Relaxed structures: P-3m1 Ho2O2Se(0001) on P-3m1 SnSe2(0001)

1 cell of Ho2O2Se(0001) on 1 of SnSe2(0001), with [1-210] along [11-20]; the film is strained by +1.2% and +1.2% in the plane and −0.8% along its normal. The learned potential PET-MAD placed the film on the substrate, for up to three pairs of terminations. DFT then relaxed up to 6 Å on each side of the interface, with the rest of the substrate held and the rest of the film rigid, and the same atoms of each slab alone.

The interface (6 Ho, 6 O, 11 Se and 4 Sn atoms), relaxed in r2SCAN+rVV10:
27
Lattice="3.8345 0 0 -1.9172 3.3208 0 0 0 56" pbc="T T F"
Se 1.925 1.112 6.543
Sn 0.008 0.003 8.111
Se 0.005 2.217 9.684
Se 1.917 1.107 12.717
Sn 0 0 14.293
Se 0 2.214 15.868
Se 1.917 1.107 18.937
Sn 0 0 20.513
Se 0 2.214 22.088
Se 1.911 1.111 25.154
Sn 0 0.001 26.713
Se 0.007 2.21 28.28
O 3.82 0.01 30.935
Ho -0.011 2.221 31.418
Se 1.893 1.122 33.413
Ho 3.801 0.021 35.363
O -0.032 2.233 35.913
O 3.803 0.02 37.6
Ho -0.031 2.233 38.151
Se 1.886 1.126 40.102
Ho 3.803 0.02 42.054
O -0.032 2.233 42.605
O 3.803 0.02 44.291
Ho -0.032 2.229 44.862
Se 1.884 1.126 46.85
Ho 3.803 0.017 48.839
O -0.031 2.233 49.398

The strained slab of P-3m1 Ho2O2Se(0001) alone (6 Ho, 6 O and 3 Se atoms), relaxed in r2SCAN+rVV10:
15
Lattice="3.8345 0 0 -1.9172 3.3208 0 0 0 32" pbc="T T F"
O 3.817 0.011 6.815
Ho -0.018 2.225 7.367
Se 1.9 1.118 9.314
Ho 3.817 0.011 11.263
O -0.017 2.225 11.811
O 3.817 0.011 13.498
Ho -0.017 2.225 14.049
Se 1.9 1.117 16
Ho 3.817 0.011 17.952
O -0.017 2.225 18.503
O 3.817 0.011 20.189
Ho -0.018 2.22 20.76
Se 1.898 1.117 22.748
Ho 3.817 0.008 24.737
O -0.017 2.224 25.296
